Relaxed structures from a DFT study of Al on Zn's site in InGaZnO4 (P2/m); Ga and Zn ordered in rows

They can include metastable forms, forms that only their symmetry keeps from distorting, and reference structures, such as a clean host or a free molecule. Many lattices were held, and may come from another functional. Learned potentials proposed many of the starting structures, and made any amorphous part.

The perfect crystal (48 Ga, 48 In, 192 O and 48 Zn atoms), relaxed in r2SCAN with the lattice held:
336
Lattice="14.9599 8.6371 0.0825 -1.5897 -0.9178 17.1872 -0.0934 -15.2768 -8.6349" pbc="T T T"
O 1.544 -12.429 -6.436
O 6.531 -9.55 -6.408
O 11.517 -6.671 -6.381
O 3.31 -9.506 -6.315
O 8.297 -6.627 -6.287
O 13.283 -3.748 -6.26
Ga -0.062 -13.355 -6.138
Ga 4.925 -10.476 -6.111
Ga 9.913 -7.597 -6.083
Zn 1.599 -10.494 -6.047
Zn 6.586 -7.614 -6.019
Zn 11.574 -4.735 -5.992
O -0.067 -13.358 -4.197
O 4.92 -10.479 -4.169
O 3.272 -7.625 -4.169
O 1.626 -10.478 -4.067
O -0.022 -7.624 -4.067
O 9.907 -7.6 -4.142
O 8.259 -4.746 -4.142
O 13.245 -1.867 -4.114
O 6.613 -7.599 -4.039
O 4.965 -4.745 -4.039
O 11.599 -4.72 -4.012
O 9.951 -1.866 -4.012
In 1.599 -12.397 -3.059
In -0.049 -9.542 -3.06
In 3.269 -9.53 -3.046
In 6.586 -9.518 -3.031
In 1.621 -6.676 -3.045
In 4.938 -6.663 -3.032
In 8.255 -6.651 -3.018
In 11.573 -6.639 -3.004
In 3.29 -3.809 -3.032
In 6.608 -3.797 -3.017
In 9.925 -3.784 -3.005
In 13.242 -3.772 -2.991
In 8.277 -0.93 -3.005
In 11.594 -0.918 -2.99
In 13.264 1.949 -2.977
O -0.075 -11.461 -2.052
O 4.911 -8.581 -2.025
O 3.263 -5.727 -2.025
O 9.898 -5.702 -1.997
O 1.616 -2.873 -2.025
O 8.25 -2.848 -1.997
O 6.602 0.006 -1.997
O 13.237 0.031 -1.97
O 11.589 2.885 -1.97
O 3.265 -11.435 -1.922
O 1.617 -8.58 -1.922
O 8.252 -8.556 -1.895
O -0.03 -5.727 -1.922
O 6.604 -5.701 -1.894
O 13.239 -5.677 -1.867
O 4.956 -2.848 -1.895
O 11.591 -2.822 -1.867
O 9.943 0.032 -1.867
Zn -0.048 -11.445 -0.07
Ga 3.261 -11.438 0.02
Ga 1.613 -8.583 0.02
Zn 4.938 -8.567 -0.042
Ga 8.246 -8.559 0.047
Ga -0.036 -5.73 0.019
Zn 3.291 -5.711 -0.044
Ga 6.599 -5.704 0.047
Zn 9.924 -5.689 -0.015
Zn 1.641 -2.857 -0.044
Ga 4.952 -2.85 0.047
Zn 8.276 -2.833 -0.017
Ga 3.303 0.003 0.047
Zn 6.629 0.022 -0.017
Zn 13.262 0.046 0.01
Zn 11.615 2.9 0.01
Ga 13.233 -5.68 0.075
Ga 11.585 -2.825 0.075
Ga 9.937 0.028 0.074
Ga 8.29 2.883 0.075
Ga 13.276 5.762 0.102
O 3.228 -9.554 0.223
O 1.58 -6.699 0.223
O -0.068 -3.845 0.223
O 1.656 -12.364 0.317
O 0.007 -9.51 0.317
O 6.642 -9.486 0.344
O 8.214 -6.675 0.251
O 4.994 -6.631 0.344
O 3.346 -3.777 0.344
O 6.567 -3.82 0.251
O 13.201 -3.795 0.278
O 4.919 -0.966 0.251
O 1.698 -0.922 0.344
O 11.553 -0.941 0.278
O 3.271 1.888 0.251
O 9.905 1.913 0.278
O 8.258 4.767 0.278
O 13.244 7.646 0.306
O 11.628 -6.606 0.372
O 9.98 -3.752 0.372
O 8.332 -0.898 0.372
O 6.685 1.957 0.372
O 13.319 1.981 0.399
O 11.671 4.836 0.399
O 3.242 -11.448 2.172
O 1.594 -8.594 2.172
O 8.229 -8.57 2.199
O -0.054 -5.74 2.172
O 6.581 -5.714 2.199
O 13.216 -5.691 2.227
O 4.933 -2.861 2.199
O 11.567 -2.836 2.227
O 3.285 -0.006 2.199
O 9.919 0.018 2.227
O 8.272 2.873 2.227
O 0.022 -11.405 2.265
O 5.008 -8.526 2.293
O 3.36 -5.672 2.293
O 9.995 -5.647 2.32
O 1.712 -2.817 2.293
O 8.347 -2.792 2.32
O 0.064 0.037 2.293
O 6.699 0.062 2.32
O 13.333 0.086 2.348
O 5.051 2.916 2.32
O 11.686 2.941 2.348
O 10.038 5.796 2.348
O 13.258 5.752 2.254
Ga 1.638 -12.374 2.469
Ga -0.01 -9.521 2.468
Ga 6.623 -9.496 2.496
Ga 4.976 -6.642 2.496
Ga 11.61 -6.617 2.524
Ga 3.329 -3.787 2.496
Ga 9.962 -3.763 2.524
Ga 1.679 -0.932 2.496
Ga 8.314 -0.908 2.524
Ga 6.667 1.947 2.524
Zn 3.299 -9.512 2.56
Zn 1.652 -6.657 2.558
Zn 8.284 -6.634 2.588
Zn 0.002 -3.805 2.56
Zn 6.638 -3.779 2.585
Zn 13.271 -3.755 2.616
Zn 4.991 -0.924 2.587
Zn 11.623 -0.901 2.613
Zn 3.341 1.928 2.588
Zn 9.976 1.953 2.615
Ga 13.301 1.971 2.551
Zn 8.328 4.808 2.616
Ga 11.653 4.826 2.551
Zn 13.314 7.686 2.644
O 1.632 -12.378 4.411
O -0.016 -9.523 4.411
O 6.618 -9.499 4.438
O 4.971 -6.644 4.438
O 3.323 -3.79 4.439
O 1.675 -0.936 4.438
O 3.325 -9.498 4.541
O 1.677 -6.643 4.541
O 11.605 -6.62 4.466
O 0.029 -3.789 4.541
O 9.957 -3.765 4.466
O 8.309 -0.911 4.466
O 6.661 1.943 4.466
O 13.296 1.968 4.494
O 11.648 4.822 4.493
O 8.311 -6.619 4.568
O 6.663 -3.764 4.568
O 13.298 -3.74 4.596
O 5.015 -0.91 4.568
O 11.65 -0.885 4.596
O 3.367 1.944 4.569
O 10.002 1.969 4.596
O 8.354 4.823 4.596
O 13.341 7.702 4.624
In -0.02 -11.428 5.534
In 3.298 -11.416 5.549
In 1.65 -8.562 5.548
In 0.002 -5.708 5.548
In 4.967 -8.549 5.562
In 8.284 -8.537 5.576
In 3.319 -5.695 5.563
In 6.637 -5.683 5.575
In 9.954 -5.67 5.589
In 13.271 -5.658 5.604
In 1.671 -2.841 5.561
In 4.989 -2.829 5.575
In 8.306 -2.816 5.59
In 11.623 -2.804 5.603
In 0.023 0.013 5.562
In 3.341 0.026 5.576
In 6.658 0.038 5.589
In 9.975 0.051 5.603
In 13.293 0.063 5.617
In 5.01 2.893 5.589
In 8.327 2.905 5.603
In 11.645 2.917 5.616
In 9.997 5.772 5.617
In 13.314 5.784 5.631
O 1.623 -10.48 6.555
O -0.025 -7.626 6.555
O 6.61 -7.601 6.583
O 4.962 -4.747 6.582
O 11.597 -4.722 6.61
O 3.314 -1.892 6.582
O 9.948 -1.868 6.61
O 1.666 0.962 6.582
O 8.301 0.987 6.61
O 6.653 3.841 6.61
O 13.287 3.866 6.638
O 11.639 6.72 6.637
O -0.023 -13.333 6.657
O 4.964 -10.454 6.685
O 3.316 -7.6 6.685
O 9.951 -7.575 6.713
O 1.668 -4.746 6.685
O 8.303 -4.721 6.713
O 0.02 -1.892 6.685
O 6.655 -1.867 6.713
O 13.289 -1.842 6.74
O 5.007 0.987 6.713
O 11.642 1.012 6.74
O 9.993 3.866 6.74
Zn 1.649 -10.466 8.537
Zn 0.001 -7.611 8.536
Ga -0.029 -13.336 8.6
Ga 4.959 -10.457 8.627
Ga 3.31 -7.603 8.628
Zn 6.638 -7.586 8.565
Ga 1.662 -4.749 8.627
Zn 4.988 -4.732 8.563
Zn 11.624 -4.707 8.593
Ga 0.016 -1.895 8.628
Zn 3.34 -1.877 8.562
Zn 9.976 -1.851 8.59
Zn 1.693 0.978 8.564
Zn 8.326 1.002 8.591
Zn 6.678 3.855 8.592
Zn 13.314 3.882 8.618
Zn 11.666 6.735 8.619
Ga 9.946 -7.578 8.655
Ga 8.298 -4.724 8.655
Ga 6.649 -1.87 8.654
Ga 13.284 -1.845 8.682
Ga 5.001 0.984 8.654
Ga 11.637 1.009 8.682
Ga 9.988 3.863 8.682
O -0.061 -11.452 8.803
O 4.926 -8.573 8.831
O 3.278 -5.719 8.831
O 1.631 -2.865 8.831
O -0.017 -0.01 8.83
O 3.354 -11.384 8.924
O 1.705 -8.53 8.924
O 0.058 -5.676 8.924
O 9.913 -5.694 8.858
O 8.265 -2.839 8.858
O 6.617 0.015 8.858
O 13.252 0.039 8.886
O 4.969 2.869 8.858
O 11.604 2.894 8.886
O 9.956 5.748 8.885
O 8.341 -8.505 8.951
O 6.692 -5.65 8.951
O 13.327 -5.626 8.979
O 5.044 -2.796 8.951
O 11.679 -2.771 8.979
O 3.396 0.058 8.951
O 10.031 0.083 8.979
O 8.383 2.937 8.979
O 13.37 5.817 9.007
O 3.292 -7.613 10.779
O 1.645 -4.759 10.779
O 8.28 -4.734 10.806
O -0.003 -1.904 10.779
O 6.631 -1.881 10.807
O 13.266 -1.855 10.834
O 4.983 0.974 10.806
O 11.618 0.999 10.834
O 9.97 3.853 10.834
O 0.072 -7.57 10.873
O 5.058 -4.691 10.9
O 3.411 -1.836 10.9
O 10.046 -1.812 10.928
O 1.763 1.018 10.9
O 8.397 1.042 10.928
O 6.749 3.897 10.928
O 13.384 3.922 10.955
O 11.736 6.776 10.955
Ga 1.687 -8.54 11.076
Ga 0.04 -5.686 11.076
Ga 6.675 -5.661 11.103
Ga 5.026 -2.807 11.104
Ga 11.661 -2.782 11.131
Ga 3.378 0.048 11.103
Ga 10.014 0.073 11.131
Ga 8.364 2.927 11.131
Zn 3.348 -5.678 11.165
Zn 1.701 -2.824 11.168
Zn 8.337 -2.797 11.193
Zn 0.054 0.031 11.169
Zn 6.687 0.054 11.195
Zn 13.323 0.081 11.22
Zn 5.039 2.909 11.196
Zn 11.676 2.935 11.222
Zn 10.026 5.788 11.223
Ga 13.352 5.807 11.159
O 0.034 -5.688 13.018
O 5.021 -2.809 13.046
O 3.373 0.045 13.046
O 1.727 -2.808 13.148
O 0.079 0.046 13.149
O 10.008 0.07 13.073
O 8.36 2.924 13.073
O 13.347 5.803 13.101
O 6.714 0.071 13.176
O 5.066 2.925 13.176
O 11.7 2.95 13.203
O 10.053 5.804 13.203
In 0.052 -1.872 14.156
In 3.37 -1.86 14.169
In 1.722 0.994 14.169
In 5.039 1.007 14.183
In 8.356 1.019 14.196
In 6.708 3.873 14.197
In 10.026 3.886 14.211
In 13.343 3.898 14.224
In 11.695 6.752 14.224
O 3.365 1.942 15.19
O 8.351 4.822 15.217
O 13.338 7.701 15.245
O 1.719 -0.911 15.292
O 6.705 1.968 15.32
O 11.692 4.847 15.348
Zn 3.391 1.958 17.172
Zn 8.379 4.837 17.199
Zn 13.363 7.715 17.226
